Relaxed structures from a DFT study of SO2 adsorbed on bare NiAl(110)

They can include metastable forms and reference structures, such as a clean host or a free molecule. Learned potentials proposed many of the starting structures, and made any amorphous part.

A slab (Al32Ni32O2S), relaxed in rev-vdW-DF2 with the first 32 atoms held:
67
Lattice="11.5225 0 0 -5.7612 8.1476 0 0 0 23.1863" pbc="T T F"
Al 1.441 0 5.04
Al 4.321 0 5.04
Al 7.202 0 5.04
Al 10.082 0 5.04
Ni 0 2.037 5.04
Ni 2.88 2.037 5.04
Ni 5.761 2.037 5.04
Ni 8.641 2.037 5.04
Al -1.441 4.074 5.04
Al 1.441 4.074 5.04
Al 4.321 4.074 5.04
Al 7.202 4.074 5.04
Ni -2.88 6.111 5.04
Ni 0 6.111 5.04
Ni 2.88 6.111 5.04
Ni 5.761 6.111 5.04
Ni 0 0 7.078
Ni 2.88 0 7.078
Ni 5.761 0 7.078
Ni 8.641 0 7.078
Al -1.441 2.037 7.078
Al 1.441 2.037 7.078
Al 4.321 2.037 7.078
Al 7.202 2.037 7.078
Ni -2.88 4.074 7.078
Ni 0 4.074 7.078
Ni 2.88 4.074 7.078
Ni 5.761 4.074 7.078
Al -4.321 6.111 7.078
Al -1.441 6.111 7.078
Al 1.441 6.111 7.078
Al 4.321 6.111 7.078
Al 1.45 0.021 9.097
Al 4.327 0.002 9.082
Al 10.084 0.006 9.082
Ni 5.776 2.016 9.067
Ni 8.619 2.021 9.062
Al -1.487 4.071 9.073
Al 4.363 4.076 9.084
Al 7.194 4.076 9.083
Ni -2.893 6.127 9.068
Ni 2.875 6.098 9.145
Ni 5.785 6.133 9.053
Al 1.434 8.134 9.096
Ni 0.009 2.068 9.176
Ni 2.876 2.071 9.171
Al 1.438 4.073 9.228
Ni 0.002 6.072 9.16
Ni -0.001 0.028 10.994
Ni 2.91 0.01 10.999
Ni 3.147 4.103 11.04
Ni 5.833 4.09 11.034
Ni 8.551 4.075 11.013
Ni -0.008 8.133 11.015
Ni 2.886 8.134 10.998
Ni -0.272 4.071 11.103
Al 4.393 2.024 11.24
Al 7.192 2.009 11.25
Al 9.996 2.003 11.211
Al -1.507 6.146 11.23
Al -4.309 6.154 11.249
Al 4.423 6.165 11.212
Al 1.47 1.979 11.334
Al 1.448 6.163 11.274
O 1.965 5.066 12.671
S 0.701 4.025 13.046
O 1.438 2.605 13.068

A slab (Al32Ni32O2S), relaxed in vdW-DF2 with the first 32 atoms held:
67
Lattice="11.7522 0 0 -5.8761 8.3101 0 0 0 23.6486" pbc="T T F"
Al 1.469 0 5.141
Al 4.407 0 5.141
Al 7.346 0 5.141
Al 10.283 0 5.141
Ni 0 2.078 5.141
Ni 2.938 2.078 5.141
Ni 5.876 2.078 5.141
Ni 8.814 2.078 5.141
Al -1.469 4.155 5.141
Al 1.469 4.155 5.141
Al 4.407 4.155 5.141
Al 7.346 4.155 5.141
Ni -2.938 6.233 5.141
Ni 0 6.233 5.141
Ni 2.938 6.233 5.141
Ni 5.876 6.233 5.141
Ni 0 0 7.219
Ni 2.938 0 7.219
Ni 5.876 0 7.219
Ni 8.814 0 7.219
Al -1.469 2.078 7.219
Al 1.469 2.078 7.219
Al 4.407 2.078 7.219
Al 7.346 2.078 7.219
Ni -2.938 4.155 7.219
Ni 0 4.155 7.219
Ni 2.938 4.155 7.219
Ni 5.876 4.155 7.219
Al -4.407 6.233 7.219
Al -1.469 6.233 7.219
Al 1.469 6.233 7.219
Al 4.407 6.233 7.219
Ni 5.893 2.05 9.232
Ni 8.793 2.058 9.226
Al 4.471 4.154 9.238
Ni -2.958 6.25 9.233
Ni 5.895 6.257 9.225
Al 1.471 0.017 9.282
Al 10.285 0 9.274
Ni 2.929 2.103 9.335
Al -1.518 4.155 9.261
Al 7.337 4.155 9.27
Ni 2.928 6.205 9.331
Al -1.467 8.308 9.269
Al 1.468 8.291 9.284
Ni 0.013 2.111 9.365
Ni 0.011 6.196 9.36
Al 1.452 4.153 9.451
Ni 0.002 0.024 11.239
Ni 2.949 0.008 11.231
Ni 8.695 4.148 11.247
Ni 3.26 4.159 11.195
Ni -0.003 8.281 11.237
Ni 2.945 8.296 11.235
Ni 5.949 4.154 11.268
Al 10.184 2.034 11.433
Ni -0.331 4.151 11.353
Al -1.565 6.272 11.437
Al 4.5 2.035 11.466
Al 7.333 2.037 11.487
Al -4.409 6.268 11.485
Al 4.504 6.273 11.461
Al 1.515 2.005 11.577
Al 1.501 6.297 11.567
O 1.619 2.826 13.22
O 1.667 5.436 13.184
S 0.646 4.147 13.392
